Relaxed point defects in AlTaO4 (Pbcn)

Each is one defect in a periodic cell, named by the atoms that it adds and removes. Nearby atoms may have rearranged, and its site needn't be the most stable one. Unless it was free, the lattice is the bulk crystal's, which may come from another functional.

One interstitial N atom (Al16NO64Ta16, charge +5), loosely relaxed in r2SCAN:
97
Lattice="0 0 -9.5181 8.9454 0 -4.7591 0 -11.2861 0" pbc="T T T"
Al 8.937 -10.543 -13.085
O 7.76 -3.55 -12.267
O 7.887 -0.618 -12.252
O 7.905 -9.13 -12.245
O 7.689 -6.326 -12.246
O 5.462 -10.756 -11.608
O 5.642 -4.993 -11.611
O 5.644 -7.883 -11.489
O 5.519 -2.134 -11.52
Al 6.387 -6.416 -10.91
Ta 6.6 -9.569 -10.836
Al 2.295 -6.339 -10.652
Ta 4.507 -3.728 -10.722
Al 4.501 -0.794 -10.719
Al 8.906 -0.637 -10.701
Ta 2.3 -9.481 -10.603
O 7.882 -10.608 -9.865
O 3.293 -7.779 -9.893
O 8.03 -7.266 -9.938
O 8.014 -5.121 -9.933
O 3.313 -4.981 -9.9
O 3.51 -2.128 -9.932
O 7.994 -2.137 -9.925
O 3.503 -10.705 -9.848
N 8.649 -6.192 -9.737
O 5.574 -9.181 -9.17
O 5.766 -6.314 -9.207
O 5.789 -3.618 -9.176
O 5.569 -0.682 -9.177
O 1.056 -0.612 -9.159
O 1.01 -9.157 -9.086
O 1.214 -6.252 -9.132
O 1.232 -3.506 -9.113
Ta 0.015 -7.509 -8.357
Al 2.266 -4.862 -8.352
Ta 2.318 -1.856 -8.442
Al 4.553 -10.594 -8.322
Al 8.933 -10.63 -8.322
Ta 4.51 -7.587 -8.333
Ta 6.737 -1.942 -8.311
Al 6.574 -4.94 -8.183
Ta 8.89 -7.856 -7.795
O 3.353 -6.256 -7.589
O 7.814 -9.321 -7.485
O 3.478 -9.175 -7.529
O 7.726 -6.342 -7.514
O 7.716 -3.615 -7.541
O 3.247 -3.499 -7.521
O 7.915 -0.689 -7.496
O 3.455 -0.644 -7.519
O 5.506 -10.672 -6.758
O 1.004 -10.584 -6.763
O 1.239 -7.695 -6.754
O 1.23 -4.998 -6.75
O 5.484 -2.152 -6.769
O 1.096 -1.954 -6.771
O 5.682 -7.813 -6.724
O 5.607 -5.064 -6.696
Al 2.377 -6.346 -6.098
Ta 0.213 -3.46 -6.145
Ta 2.211 -9.363 -5.991
Al 4.442 -0.757 -5.961
Al 6.666 -6.418 -5.904
Ta 8.942 -3.766 -5.941
Ta 4.442 -3.72 -5.913
Al 8.938 -0.743 -5.931
Ta 6.583 -9.457 -5.786
O 7.752 -7.796 -5.219
O 7.887 -10.656 -5.095
O 3.365 -10.627 -5.142
O 3.17 -7.709 -5.134
O 3.229 -5.036 -5.097
O 7.751 -5.044 -5.132
O 3.449 -2.116 -5.142
O 7.936 -2.135 -5.144
O 0.864 -6.266 -4.46
O 1.249 -3.528 -4.392
O 5.712 -3.526 -4.374
O 1.031 -0.603 -4.41
O 5.474 -0.636 -4.41
O 5.393 -9.207 -4.306
O 0.904 -9.06 -4.288
O 5.645 -6.351 -4.348
Al 4.33 -10.594 -3.584
Ta 4.37 -7.547 -3.592
Al 6.74 -4.891 -3.602
Ta 2.193 -1.873 -3.562
Ta 6.685 -1.871 -3.61
Al 2.322 -4.774 -3.504
O 3.192 -6.286 -2.768
O 3.286 -3.469 -2.754
O 3.397 -9.187 -2.736
O 3.394 -0.655 -2.714
O 1.027 -10.603 -1.994
O 1.199 -5.017 -2.045
O 1.005 -2.124 -1.989
O 1.279 -7.756 -1.796

One interstitial N atom (Al16NO64Ta16, charge -2, atomic moments summing to 0.8 μB), loosely relaxed in r2SCAN:
97
Lattice="0 0 -9.5181 8.9454 0 -4.7591 0 -11.2861 0" pbc="T T T"
Ta 6.711 -1.875 -13.046
Ta 8.897 -7.537 -12.934
O 7.711 -6.138 -12.387
O 7.942 -9.209 -12.304
O 7.723 -3.498 -12.289
O 7.915 -0.649 -12.229
O 5.653 -4.933 -11.589
O 5.512 -10.627 -11.474
O 5.705 -7.689 -11.492
O 5.475 -2.105 -11.497
Al 6.721 -6.268 -10.78
Ta 2.191 -9.35 -10.676
Ta 4.455 -3.753 -10.675
Al 4.471 -0.692 -10.694
Al 8.939 -0.717 -10.674
Ta 6.753 -9.28 -10.602
O 8.102 -7.506 -10.459
O 3.297 -10.728 -9.873
O 3.262 -7.755 -9.911
O 3.23 -4.997 -9.91
O 7.743 -4.935 -9.887
O 3.444 -2.124 -9.907
O 7.935 -2.107 -9.893
O 7.908 -10.646 -9.842
O 5.2 -9.401 -9.191
O 5.603 -6.067 -9.244
O 0.992 -9.182 -9.111
O 1.171 -6.334 -9.13
O 1.222 -3.563 -9.105
O 5.688 -3.481 -9.121
O 1.02 -0.678 -9.115
O 5.455 -0.684 -9.115
N 6.85 -8.108 -8.978
Ta 8.803 -7.581 -8.454
Ta 4.714 -7.62 -8.445
Al 0.006 -10.555 -8.304
Al 4.337 -10.642 -8.282
Al 2.283 -5.013 -8.321
Al 6.713 -4.876 -8.322
Ta 2.215 -1.946 -8.34
Ta 6.705 -1.875 -8.326
O 3.449 -9.22 -7.482
O 3.375 -6.331 -7.525
O 7.772 -6.222 -7.48
O 3.25 -3.558 -7.528
O 7.718 -3.503 -7.525
O 7.914 -0.654 -7.478
O 3.395 -0.703 -7.443
O 8.015 -9.252 -7.347
O 1.346 -7.782 -6.786
O 1.221 -5.03 -6.776
O 5.681 -4.985 -6.766
O 1.043 -10.652 -6.745
O 5.498 -10.653 -6.742
O 5.699 -7.771 -6.701
O 1.01 -2.114 -6.73
O 5.481 -2.11 -6.731
Ta 2.275 -9.397 -5.956
Al 2.313 -6.408 -5.964
Ta 4.474 -3.754 -5.961
Ta 0.032 -3.748 -5.972
Ta 6.725 -9.41 -5.89
Al 6.733 -6.391 -5.937
Ta 8.94 -3.748 -5.947
Al 4.476 -0.736 -5.903
O 7.9 -10.695 -5.077
O 3.443 -10.65 -5.074
O 3.259 -7.778 -5.114
O 7.704 -7.754 -5.085
O 3.279 -5 -5.113
O 7.72 -4.965 -5.149
O 3.457 -2.121 -5.13
O 7.936 -2.118 -5.129
O 0.96 -9.174 -4.366
O 1.189 -6.297 -4.413
O 5.634 -6.267 -4.41
O 1.221 -3.537 -4.374
O 5.682 -3.492 -4.38
O 1.045 -0.661 -4.374
O 5.514 -0.638 -4.368
O 5.49 -9.172 -4.315
Al 2.201 -4.952 -3.575
Al 6.668 -4.853 -3.625
Al 0.024 -10.568 -3.529
Al 4.501 -10.533 -3.507
Ta 4.466 -7.538 -3.545
Ta 2.256 -1.908 -3.546
O 3.233 -3.541 -2.758
O 3.471 -9.167 -2.745
O 3.261 -6.29 -2.732
O 3.444 -0.659 -2.74
O 1.06 -10.685 -1.993
O 1.202 -7.773 -2.005
O 1.184 -4.997 -2.008
O 1.015 -2.121 -1.969
Al 2.18 -6.416 -1.186
Al 0.004 -0.739 -1.168

One interstitial N atom (Al16NO64Ta16, atomic moments summing to 0.8 μB), loosely relaxed in r2SCAN:
97
Lattice="0 0 -9.5181 8.9454 0 -4.7591 0 -11.2861 0" pbc="T T T"
Ta 8.942 -7.523 -13.083
O 7.733 -6.228 -12.345
O 7.723 -3.518 -12.311
O 7.936 -9.175 -12.242
O 7.89 -0.637 -12.241
O 5.428 -10.77 -11.562
O 5.641 -4.962 -11.595
O 5.786 -7.778 -11.469
O 5.468 -2.14 -11.511
Ta 6.627 -9.543 -10.795
Al 6.641 -6.25 -10.803
Ta 2.234 -9.426 -10.678
Al 2.281 -6.39 -10.68
Ta 4.457 -3.739 -10.691
Al 4.418 -0.785 -10.709
Al 8.932 -0.74 -10.691
O 8.128 -7.116 -10.097
O 3.404 -10.692 -9.865
O 7.874 -10.705 -9.86
O 3.266 -7.78 -9.885
O 3.29 -5.019 -9.862
O 7.682 -4.859 -9.905
O 3.432 -2.139 -9.911
O 7.931 -2.118 -9.903
N 7.705 -8.254 -9.557
O 5.432 -9.238 -9.163
O 5.716 -6.323 -9.186
O 5.488 -0.681 -9.161
O 1.001 -9.186 -9.11
O 1.209 -6.299 -9.14
O 1.221 -3.553 -9.117
O 5.663 -3.54 -9.114
O 1.033 -0.663 -9.136
Al 0.004 -10.565 -8.313
Al 4.462 -10.587 -8.323
Ta 4.493 -7.574 -8.333
Al 2.242 -4.933 -8.313
Al 6.706 -4.916 -8.328
Ta 2.22 -1.919 -8.317
Ta 6.713 -1.902 -8.333
O 3.471 -9.193 -7.52
O 3.302 -6.312 -7.499
O 7.756 -6.291 -7.501
O 3.239 -3.546 -7.526
O 7.715 -3.538 -7.525
O 3.424 -0.668 -7.502
O 7.902 -0.664 -7.486
O 8.007 -9.244 -7.371
O 1.03 -10.651 -6.757
O 5.511 -10.666 -6.77
O 5.721 -7.791 -6.754
O 1.204 -5.029 -6.759
O 5.666 -5.029 -6.786
O 5.481 -2.121 -6.756
O 1.256 -7.769 -6.749
O 1.006 -2.102 -6.74
Al 6.709 -6.402 -5.954
Ta 4.482 -3.754 -5.969
Ta 0.006 -3.741 -5.968
Al 4.466 -0.753 -5.954
Ta 2.229 -9.396 -5.95
Ta 6.725 -9.434 -5.941
Al 2.264 -6.38 -5.93
Al 8.941 -0.753 -5.934
O 7.74 -5.005 -5.161
O 3.448 -2.128 -5.159
O 3.422 -10.665 -5.134
O 7.895 -10.687 -5.073
O 3.286 -7.773 -5.136
O 7.717 -7.77 -5.118
O 3.311 -5 -5.12
O 7.935 -2.127 -5.135
O 5.665 -6.302 -4.403
O 1.227 -3.557 -4.375
O 5.697 -3.522 -4.397
O 1.028 -0.653 -4.386
O 5.489 -0.671 -4.401
O 1.061 -9.193 -4.335
O 5.484 -9.213 -4.319
O 1.323 -6.284 -4.335
Al 0 -10.565 -3.553
Al 4.417 -10.595 -3.584
Ta 4.49 -7.573 -3.577
Al 2.284 -4.928 -3.553
Al 6.703 -4.881 -3.628
Ta 2.215 -1.931 -3.594
Ta 6.702 -1.895 -3.57
Ta 0.092 -7.513 -3.474
O 3.243 -3.542 -2.76
O 3.388 -0.683 -2.75
O 3.466 -9.194 -2.738
O 3.338 -6.314 -2.7
O 1.056 -10.678 -1.991
O 1.222 -5.023 -1.997
O 1.001 -2.132 -1.988
O 1.264 -7.761 -1.919
Ta 0.014 -3.758 -1.204

One interstitial N atom (Al16NO64Ta16, charge +2, atomic moments summing to 0.8 μB), loosely relaxed in r2SCAN:
97
Lattice="0 0 -9.5181 8.9454 0 -4.7591 0 -11.2861 0" pbc="T T T"
Al 8.941 -10.563 -13.069
Ta 8.931 -7.52 -13.126
O 7.706 -6.251 -12.342
O 7.709 -3.524 -12.307
O 7.926 -9.161 -12.244
O 7.877 -0.623 -12.245
O 5.424 -10.784 -11.595
O 5.597 -4.947 -11.634
O 5.784 -7.794 -11.463
O 5.462 -2.142 -11.519
Al 6.552 -6.218 -10.852
Ta 6.582 -9.588 -10.827
Ta 4.444 -3.717 -10.691
Ta 8.932 -3.739 -10.725
Al 4.428 -0.812 -10.71
Al 8.925 -0.741 -10.693
Ta 2.278 -9.477 -10.621
Al 2.342 -6.363 -10.62
O 8.274 -7.197 -10.255
O 7.859 -10.674 -9.869
O 3.303 -7.797 -9.864
O 7.683 -4.967 -9.933
O 3.431 -2.138 -9.9
O 7.932 -2.126 -9.901
O 3.464 -10.708 -9.847
O 3.312 -5.016 -9.827
N 7.957 -8.22 -9.7
O 5.532 -9.215 -9.174
O 5.748 -6.359 -9.206
O 5.519 -0.683 -9.174
O 1.015 -9.184 -9.089
O 1.224 -6.291 -9.114
O 5.684 -3.551 -9.131
O 1.22 -3.549 -9.118
O 1.039 -0.642 -9.143
Al 4.524 -10.604 -8.325
Al 8.918 -10.566 -8.31
Ta 4.499 -7.539 -8.314
Al 2.232 -4.913 -8.29
Al 6.707 -4.917 -8.343
Ta 2.215 -1.904 -8.305
Ta 6.717 -1.918 -8.312
O 3.493 -9.205 -7.545
O 3.304 -6.309 -7.48
O 7.748 -6.304 -7.519
O 7.721 -3.556 -7.534
O 3.227 -3.538 -7.512
O 3.432 -0.659 -7.504
O 7.893 -0.643 -7.485
O 7.999 -9.16 -7.438
O 5.521 -10.664 -6.768
O 1.023 -10.643 -6.75
O 1.252 -7.756 -6.751
O 5.655 -5.039 -6.801
O 5.472 -2.133 -6.759
O 5.713 -7.797 -6.75
O 1.191 -5.033 -6.734
O 0.994 -2.11 -6.74
Ta 2.258 -9.389 -6.028
Al 6.682 -6.387 -5.953
Ta 4.468 -3.768 -5.962
Al 4.454 -0.77 -5.955
Ta 6.686 -9.429 -5.906
Al 2.257 -6.378 -5.915
Al 8.94 -0.747 -5.936
O 7.728 -7.758 -5.153
O 7.735 -5.012 -5.166
O 3.434 -2.134 -5.157
O 7.903 -10.653 -5.096
O 3.397 -10.648 -5.14
O 3.261 -7.791 -5.125
O 3.285 -5.018 -5.099
O 7.931 -2.122 -5.138
O 0.939 -9.108 -4.371
O 5.648 -6.315 -4.403
O 1.202 -3.571 -4.363
O 5.692 -3.516 -4.408
O 5.475 -0.666 -4.409
O 1.016 -0.626 -4.383
O 5.478 -9.218 -4.327
O 1.272 -6.34 -4.302
Al 4.378 -10.607 -3.597
Ta 4.467 -7.571 -3.576
Al 6.694 -4.87 -3.643
Ta 2.197 -1.924 -3.601
Ta 6.698 -1.889 -3.582
Al 2.26 -4.917 -3.536
Ta 0.194 -7.496 -3.211
O 3.444 -9.197 -2.727
O 3.317 -6.324 -2.691
O 3.213 -3.537 -2.747
O 3.373 -0.681 -2.74
O 1.05 -10.63 -1.998
O 1.207 -5.067 -1.982
O 0.987 -2.128 -1.988
O 1.304 -7.759 -1.784
Ta 0.015 -3.753 -1.193

One interstitial N atom (Al16NO64Ta16, charge +4, atomic moments summing to 0.8 μB), loosely relaxed in r2SCAN:
97
Lattice="0 0 -9.5181 8.9454 0 -4.7591 0 -11.2861 0" pbc="T T T"
Al 6.712 -4.906 -13.072
Ta 6.724 -1.901 -13.066
O 7.964 -9.229 -12.442
O 7.736 -6.339 -12.278
O 7.708 -3.526 -12.271
O 7.945 -0.628 -12.284
O 5.498 -10.616 -11.483
O 5.687 -7.801 -11.464
O 5.652 -5.034 -11.539
O 5.492 -2.09 -11.506
Ta 6.846 -9.409 -10.952
Al 6.696 -6.388 -10.705
Ta 4.48 -3.741 -10.696
Ta 8.926 -3.747 -10.69
Al 4.493 -0.729 -10.662
O 3.188 -7.716 -10.021
O 7.918 -10.617 -9.927
O 7.751 -7.805 -9.939
O 3.27 -5.023 -9.879
O 7.743 -5.047 -9.877
O 3.497 -2.101 -9.883
O 7.927 -2.105 -9.913
O 3.5 -10.526 -9.836
O 1.046 -9.14 -9.165
O 1.185 -6.26 -9.193
O 1.228 -3.491 -9.154
O 1.13 -0.628 -9.216
O 5.637 -6.35 -9.141
O 5.696 -3.553 -9.124
O 5.51 -0.6 -9.1
O 5.728 -9.151 -8.943
Ta 4.181 -7.409 -8.494
Al 0.152 -10.606 -8.354
Al 2.191 -4.826 -8.351
Ta 0.058 -7.5 -8.341
Al 6.696 -4.933 -8.326
Ta 2.262 -1.909 -8.31
Ta 6.704 -1.907 -8.335
Al 4.416 -10.618 -8.224
N 6.54 -8.569 -8.036
O 7.622 -9.208 -7.569
O 3.5 -9.082 -7.561
O 7.76 -6.338 -7.508
O 3.238 -6.206 -7.502
O 3.265 -3.524 -7.526
O 7.696 -3.547 -7.523
O 7.902 -0.631 -7.529
O 3.422 -0.632 -7.436
O 5.819 -8.004 -7.042
O 1.083 -10.609 -6.779
O 1.221 -7.724 -6.772
O 5.68 -5.096 -6.758
O 1.178 -4.984 -6.796
O 1.011 -2.124 -6.77
O 5.513 -10.6 -6.701
O 5.495 -2.105 -6.733
Al 2.244 -6.302 -5.956
Ta 4.519 -3.75 -5.964
Ta 8.93 -3.712 -5.963
Al 0.018 -0.768 -5.984
Ta 2.249 -9.368 -5.914
Al 6.836 -6.324 -5.908
Al 4.486 -0.752 -5.897
Ta 6.659 -9.578 -5.544
O 7.648 -7.859 -5.203
O 3.26 -7.716 -5.155
O 7.941 -2.106 -5.151
O 7.995 -10.734 -5.092
O 3.42 -10.61 -5.097
O 3.296 -4.974 -5.126
O 7.79 -5.014 -5.086
O 3.504 -2.113 -5.11
O 0.966 -9.155 -4.359
O 5.68 -6.351 -4.433
O 1.224 -6.188 -4.431
O 1.232 -3.496 -4.385
O 5.722 -3.534 -4.377
O 1.066 -0.653 -4.447
O 5.548 -0.547 -4.367
O 5.425 -9.176 -4.22
Al 0.031 -10.66 -3.67
Ta 0.116 -7.424 -3.661
Al 2.265 -4.816 -3.578
Ta 2.263 -1.894 -3.577
Al 4.387 -10.567 -3.495
Ta 4.425 -7.464 -3.523
O 3.407 -9.13 -2.766
O 3.237 -6.231 -2.751
O 3.26 -3.496 -2.752
O 3.395 -0.6 -2.674
O 0.94 -10.59 -2.078
O 1.169 -4.972 -2.061
O 1.162 -7.756 -2.045
O 1.009 -2.112 -2.018
Al 2.151 -6.308 -1.254
Ta 2.2 -9.45 -1.239
Al 0.023 -0.779 -1.224

One interstitial Fe atom (Al16FeO64Ta16, charge +2), loosely relaxed in r2SCAN:
97
Lattice="0 0 -9.5181 8.9454 0 -4.7591 0 -11.2861 0" pbc="T T T"
O 7.937 -9.18 -12.315
O 7.75 -6.296 -12.267
O 7.719 -3.53 -12.286
O 7.901 -0.634 -12.258
O 5.505 -10.642 -11.521
O 5.697 -7.76 -11.502
O 5.668 -5.002 -11.536
O 5.486 -2.103 -11.501
Ta 6.703 -9.338 -10.816
Al 6.713 -6.364 -10.714
Ta 4.471 -3.745 -10.725
Al 4.461 -0.73 -10.719
O 3.398 -10.653 -9.902
O 3.272 -7.755 -9.906
O 7.715 -7.774 -9.898
O 3.282 -4.995 -9.883
O 7.752 -5.012 -9.88
O 3.484 -2.103 -9.895
O 7.934 -2.102 -9.903
O 7.926 -10.616 -9.848
O 1.212 -6.283 -9.158
O 5.671 -6.298 -9.162
O 5.495 -9.254 -9.093
O 1.011 -9.168 -9.129
O 1.228 -3.534 -9.133
O 5.702 -3.548 -9.131
O 1.041 -0.649 -9.144
O 5.499 -0.612 -9.117
Al 0.012 -10.562 -8.331
Al 4.248 -10.555 -8.313
Fe 6.71 -10.587 -8.331
Ta 0.038 -7.519 -8.314
Ta 4.469 -7.511 -8.314
Al 2.249 -4.903 -8.33
Al 6.71 -4.937 -8.33
Ta 6.71 -2.006 -8.33
Ta 2.223 -1.924 -8.333
O 7.925 -9.254 -7.567
O 3.408 -9.144 -7.541
O 3.284 -6.282 -7.498
O 7.748 -6.298 -7.498
O 3.254 -3.533 -7.524
O 7.717 -3.547 -7.529
O 3.389 -0.647 -7.472
O 7.92 -0.611 -7.545
O 1.021 -10.63 -6.758
O 5.493 -10.616 -6.813
O 5.705 -7.774 -6.762
O 1.2 -5.005 -6.782
O 5.667 -5.012 -6.78
O 1.004 -2.123 -6.755
O 5.485 -2.102 -6.758
O 1.216 -7.745 -6.743
Ta 2.237 -9.394 -5.95
Al 2.238 -6.365 -5.95
Ta 0.003 -3.759 -5.96
Al 0.006 -0.755 -5.958
Al 6.707 -6.364 -5.946
Ta 4.472 -3.759 -5.941
Al 4.468 -0.755 -5.943
Ta 6.716 -9.338 -5.845
O 7.722 -7.76 -5.158
O 3.258 -7.745 -5.157
O 7.933 -2.103 -5.159
O 3.453 -10.63 -5.143
O 7.914 -10.642 -5.139
O 3.274 -5.005 -5.118
O 7.752 -5.002 -5.124
O 3.47 -2.123 -5.146
O 1.066 -9.145 -4.36
O 1.19 -6.282 -4.403
O 5.67 -6.296 -4.393
O 1.22 -3.533 -4.377
O 5.7 -3.53 -4.374
O 1.085 -0.647 -4.429
O 5.519 -0.635 -4.403
O 5.482 -9.18 -4.345
Al 0.225 -10.555 -3.587
Al 4.462 -10.562 -3.57
Ta 0.005 -7.511 -3.587
Ta 4.436 -7.519 -3.588
Al 2.226 -4.903 -3.571
Al 6.71 -4.909 -3.571
Ta 2.251 -1.923 -3.568
Ta 6.709 -1.895 -3.571
O 3.463 -9.168 -2.771
O 3.246 -3.534 -2.768
O 3.433 -0.648 -2.757
O 3.262 -6.283 -2.743
O 1.076 -10.653 -1.999
O 1.202 -7.755 -1.995
O 1.192 -4.995 -2.018
O 0.99 -2.103 -2.006
Ta 2.237 -9.351 -1.192
Al 2.237 -6.356 -1.191
Ta 0.002 -3.745 -1.176
Al 0.013 -0.73 -1.182

One interstitial Fe atom (Al16FeO64Ta16, charge +4, atomic moments summing to 1.9 μB), relaxed in r2SCAN:
97
Lattice="0 0 -9.5181 8.9454 0 -4.7591 0 -11.2861 0" pbc="T T T"
O 7.947 -9.186 -12.372
O 7.753 -6.31 -12.271
O 7.723 -3.528 -12.293
O 7.899 -0.622 -12.258
O 5.5 -10.646 -11.514
O 5.679 -7.748 -11.499
O 5.668 -5.003 -11.537
O 5.492 -2.098 -11.491
Ta 6.701 -9.289 -10.947
Ta 4.445 -3.745 -10.774
Al 6.717 -6.351 -10.715
Al 8.939 -0.777 -10.73
Al 4.469 -0.732 -10.716
O 3.419 -10.652 -9.9
O 3.28 -7.764 -9.893
O 7.717 -7.792 -9.919
O 3.291 -4.99 -9.886
O 7.753 -5.021 -9.878
O 3.522 -2.097 -9.87
O 7.927 -2.108 -9.905
O 7.866 -10.568 -9.815
O 1.229 -6.26 -9.164
O 5.672 -6.328 -9.166
O 1.057 -0.653 -9.152
O 5.563 -9.309 -9.085
O 1.022 -9.158 -9.127
O 5.693 -3.588 -9.13
O 1.247 -3.523 -9.128
O 5.573 -0.58 -9.052
Al 0.044 -10.58 -8.348
Al 4.223 -10.557 -8.301
Fe 6.709 -10.544 -8.33
Ta 0.093 -7.486 -8.303
Ta 4.46 -7.5 -8.285
Al 6.71 -5.01 -8.33
Al 2.276 -4.884 -8.328
Ta 6.709 -2.166 -8.33
Ta 2.242 -1.912 -8.314
O 7.858 -9.308 -7.574
O 7.845 -0.578 -7.609
O 3.416 -9.138 -7.537
O 3.293 -6.269 -7.492
O 7.747 -6.328 -7.494
O 7.727 -3.588 -7.53
O 3.264 -3.524 -7.516
O 3.407 -0.636 -7.451
O 5.553 -10.568 -6.844
O 1.204 -5.009 -6.794
O 5.666 -5.021 -6.783
O 1.007 -2.128 -6.761
O 5.492 -2.108 -6.755
O 1.004 -10.627 -6.748
O 5.703 -7.792 -6.741
O 1.226 -7.743 -6.741
Ta 2.237 -9.409 -5.951
Al 2.237 -6.349 -5.95
Ta 0.002 -3.766 -5.974
Al 6.703 -6.351 -5.945
Ta 4.472 -3.767 -5.926
Al 4.479 -0.777 -5.93
Ta 6.719 -9.289 -5.714
O 3.47 -10.627 -5.153
O 3.249 -7.742 -5.161
O 7.74 -7.747 -5.16
O 7.927 -2.098 -5.17
O 7.919 -10.646 -5.147
O 3.27 -5.009 -5.107
O 7.752 -5.003 -5.123
O 3.467 -2.129 -5.14
O 1.059 -9.138 -4.364
O 1.181 -6.269 -4.409
O 5.666 -6.309 -4.388
O 1.21 -3.524 -4.385
O 5.696 -3.529 -4.367
O 1.066 -0.635 -4.45
O 5.52 -0.623 -4.402
O 5.472 -9.186 -4.288
Al 0.25 -10.556 -3.6
Al 4.43 -10.58 -3.553
Ta 0.014 -7.5 -3.616
Ta 4.381 -7.487 -3.598
Al 2.198 -4.884 -3.573
Al 6.71 -4.911 -3.571
Ta 2.232 -1.912 -3.587
Ta 6.71 -1.893 -3.571
O 3.452 -9.158 -2.774
O 3.227 -3.523 -2.773
O 3.246 -6.26 -2.737
O 3.417 -0.653 -2.749
O 1.055 -10.653 -2.001
O 1.195 -7.764 -2.008
O 1.183 -4.99 -2.015
O 0.952 -2.097 -2.032
Ta 2.237 -9.354 -1.192
Al 2.237 -6.354 -1.192
Al 0.006 -0.732 -1.185
Ta 0.029 -3.745 -1.128

One interstitial Fe atom (Al16FeO64Ta16, atomic moments summing to 2.1 μB), loosely relaxed in r2SCAN:
97
Lattice="0 0 -9.5181 8.9454 0 -4.7591 0 -11.2861 0" pbc="T T T"
Ta 8.935 -7.546 -13.084
O 7.95 -9.173 -12.296
O 7.747 -6.282 -12.259
O 7.714 -3.531 -12.28
O 7.912 -0.647 -12.266
O 5.5 -10.645 -11.523
O 5.693 -7.748 -11.505
O 5.669 -5.003 -11.537
O 5.476 -2.114 -11.513
Ta 6.698 -9.389 -10.713
Al 6.705 -6.378 -10.714
Ta 8.94 -3.75 -10.704
Ta 4.488 -3.749 -10.698
Al 4.439 -0.733 -10.731
O 3.375 -10.651 -9.903
O 8.018 -10.664 -9.902
O 7.71 -7.759 -9.889
O 3.252 -7.731 -9.907
O 3.274 -4.995 -9.88
O 7.747 -5.009 -9.879
O 3.44 -2.119 -9.923
O 7.943 -2.105 -9.904
O 1.196 -6.289 -9.154
O 5.669 -6.273 -9.158
O 5.415 -0.64 -9.178
O 1.013 -9.171 -9.134
O 5.387 -9.166 -9.101
O 1.213 -3.549 -9.127
O 5.689 -3.537 -9.137
O 1.039 -0.649 -9.138
Ta 2.212 -1.942 -8.352
Al 4.239 -10.563 -8.313
Fe 6.708 -10.58 -8.332
Al -0.001 -10.546 -8.326
Ta 4.472 -7.505 -8.326
Al 2.225 -4.922 -8.327
Al 6.71 -4.9 -8.33
Ta 6.709 -1.899 -8.331
O 8.031 -9.166 -7.56
O 3.403 -9.142 -7.539
O 3.266 -6.276 -7.497
O 7.752 -6.273 -7.502
O 3.248 -3.541 -7.532
O 7.73 -3.537 -7.524
O 3.368 -0.671 -7.481
O 8.004 -0.639 -7.484
O 5.403 -10.665 -6.757
O 1.055 -10.637 -6.781
O 5.712 -7.76 -6.771
O 1.192 -4.996 -6.771
O 5.673 -5.008 -6.781
O 1.008 -2.133 -6.755
O 5.476 -2.105 -6.756
O 1.214 -7.743 -6.739
Ta 2.236 -9.379 -5.951
Al 2.237 -6.371 -5.951
Ta 4.479 -3.751 -5.957
Ta 8.931 -3.75 -5.962
Al 0.036 -0.755 -5.966
Ta 6.72 -9.388 -5.949
Al 6.714 -6.377 -5.947
Al 4.438 -0.755 -5.935
O 3.262 -7.742 -5.16
O 7.728 -7.747 -5.154
O 3.419 -10.636 -5.12
O 7.919 -10.643 -5.136
O 3.282 -4.997 -5.129
O 7.751 -5.003 -5.123
O 3.466 -2.132 -5.145
O 7.943 -2.113 -5.148
O 5.47 -9.174 -4.364
O 1.073 -9.143 -4.361
O 1.209 -6.276 -4.403
O 5.674 -6.281 -4.401
O 1.226 -3.542 -4.369
O 5.705 -3.532 -4.38
O 1.106 -0.671 -4.421
O 5.508 -0.648 -4.394
Al 0.231 -10.564 -3.588
Al 4.475 -10.547 -3.576
Ta 0.001 -7.507 -3.577
Ta 4.486 -7.545 -3.579
Al 2.249 -4.923 -3.573
Al 6.71 -4.91 -3.571
Ta 6.71 -1.893 -3.572
Ta 2.26 -1.941 -3.549
O 3.463 -9.172 -2.766
O 3.26 -3.548 -2.775
O 3.434 -0.648 -2.764
O 3.279 -6.291 -2.746
O 1.099 -10.651 -1.998
O 1.224 -7.733 -1.992
O 1.201 -4.994 -2.021
O 1.032 -2.119 -1.978
Ta 2.236 -9.333 -1.193
Al 2.237 -6.352 -1.191
Al 0.034 -0.732 -1.171
